Relaxed surfaces of BTi2NPtAu (P-3m1)

Miller indices refer to the conventional cell with roughly a = 3.0 Å, c = 18.6 Å. A slab's termination, or an adsorbate's site, needn't be the most stable one. Unless it was free, the lattice is the bulk crystal's, which may come from another functional.

A (0001) slab (2 Au, 2 B, 2 N, 2 Pt and 4 Ti atoms), relaxed in RPBE:
12
Lattice="3.0111 0 0 -1.5056 2.6077 0 0 0 31.696" pbc="T T F"
Au 1.506 0.869 7.335
Pt 0 0 9.775
Ti 0 1.738 11.816
N 1.506 0.869 12.919
Ti 0 0 14.204
B 0 1.738 15.834
B 1.506 0.869 15.862
Ti 0 0 17.492
N 0 1.738 18.777
Ti 1.506 0.869 19.88
Pt 0 0 21.921
Au 0 1.738 24.361

A (0001) slab with F added as an adsorbate (6 Au, 6 B, 1 F, 6 N, 6 Pt and 12 Ti atoms), relaxed in RPBE with the first 30 atoms held:
37
Lattice="0 5.2155 0 -4.5167 2.6077 0 0 0 31.696" pbc="T T F"
Au -1.506 0.869 6.085
Au -3.011 3.477 6.085
Au 0 3.477 6.085
Pt 0 0 8.525
Pt -1.506 2.608 8.525
Pt -3.011 5.215 8.525
Ti -3.011 1.738 10.566
Ti 0 1.738 10.566
Ti -1.506 4.346 10.566
N -1.506 0.869 11.669
N -3.011 3.477 11.669
N 0 3.477 11.669
Ti 0 0 12.954
Ti -1.506 2.608 12.954
Ti -3.011 5.215 12.954
B -1.506 0.869 14.612
B -3.011 1.738 14.584
B 0 1.738 14.584
B -3.011 3.477 14.612
B 0 3.477 14.612
B -1.506 4.346 14.584
Ti 0 0 16.242
Ti -1.506 2.608 16.242
Ti -3.011 5.215 16.242
N -3.011 1.738 17.527
N 0 1.738 17.527
N -1.506 4.346 17.527
Ti -1.506 0.869 18.63
Ti -3.011 3.477 18.63
Ti 0 3.477 18.63
Pt -4.476 2.584 20.68
Pt -1.505 2.656 20.68
Pt -3.053 5.191 20.68
Au -3.184 1.838 23.098
Au -1.504 4.143 23.101
Au -4.34 4.447 23.101
F -1.5 0.866 24.517

A (0001) slab with F added as an adsorbate (6 Au, 6 B, 1 F, 6 N, 6 Pt and 12 Ti atoms), relaxed in RPBE with the first 30 atoms held:
37
Lattice="0 5.2155 0 -4.5167 2.6077 0 0 0 31.696" pbc="T T F"
Au -1.506 0.869 6.085
Au -3.011 3.477 6.085
Au 0 3.477 6.085
Pt 0 0 8.525
Pt -1.506 2.608 8.525
Pt -3.011 5.215 8.525
Ti -3.011 1.738 10.566
Ti 0 1.738 10.566
Ti -1.506 4.346 10.566
N -1.506 0.869 11.669
N -3.011 3.477 11.669
N 0 3.477 11.669
Ti 0 0 12.954
Ti -1.506 2.608 12.954
Ti -3.011 5.215 12.954
B -1.506 0.869 14.612
B -3.011 1.738 14.584
B 0 1.738 14.584
B -3.011 3.477 14.612
B 0 3.477 14.612
B -1.506 4.346 14.584
Ti 0 0 16.242
Ti -1.506 2.608 16.242
Ti -3.011 5.215 16.242
N -3.011 1.738 17.527
N 0 1.738 17.527
N -1.506 4.346 17.527
Ti -1.506 0.869 18.63
Ti -3.011 3.477 18.63
Ti 0 3.477 18.63
Pt 0 0 20.676
Pt -1.506 2.608 20.678
Pt -3.011 5.215 20.678
Au -2.894 1.671 23.103
Au 0 1.874 23.103
Au -1.623 4.279 23.103
F 0 0 24.643

A (0001) slab with F added as an adsorbate (6 Au, 6 B, 1 F, 6 N, 6 Pt and 12 Ti atoms), relaxed in RPBE with the first 30 atoms held:
37
Lattice="0 5.2155 0 -4.5167 2.6077 0 0 0 31.696" pbc="T T F"
Au -1.506 0.869 6.085
Au -3.011 3.477 6.085
Au 0 3.477 6.085
Pt 0 0 8.525
Pt -1.506 2.608 8.525
Pt -3.011 5.215 8.525
Ti -3.011 1.738 10.566
Ti 0 1.738 10.566
Ti -1.506 4.346 10.566
N -1.506 0.869 11.669
N -3.011 3.477 11.669
N 0 3.477 11.669
Ti 0 0 12.954
Ti -1.506 2.608 12.954
Ti -3.011 5.215 12.954
B -1.506 0.869 14.612
B -3.011 1.738 14.584
B 0 1.738 14.584
B -3.011 3.477 14.612
B 0 3.477 14.612
B -1.506 4.346 14.584
Ti 0 0 16.242
Ti -1.506 2.608 16.242
Ti -3.011 5.215 16.242
N -3.011 1.738 17.527
N 0 1.738 17.527
N -1.506 4.346 17.527
Ti -1.506 0.869 18.63
Ti -3.011 3.477 18.63
Ti 0 3.477 18.63
Pt 0 0.015 20.687
Pt -1.492 2.6 20.687
Pt -3.025 5.208 20.687
Au -3.011 1.738 23.079
Au 0 1.738 23.108
Au -1.506 4.346 23.079
F 0 1.738 25.164
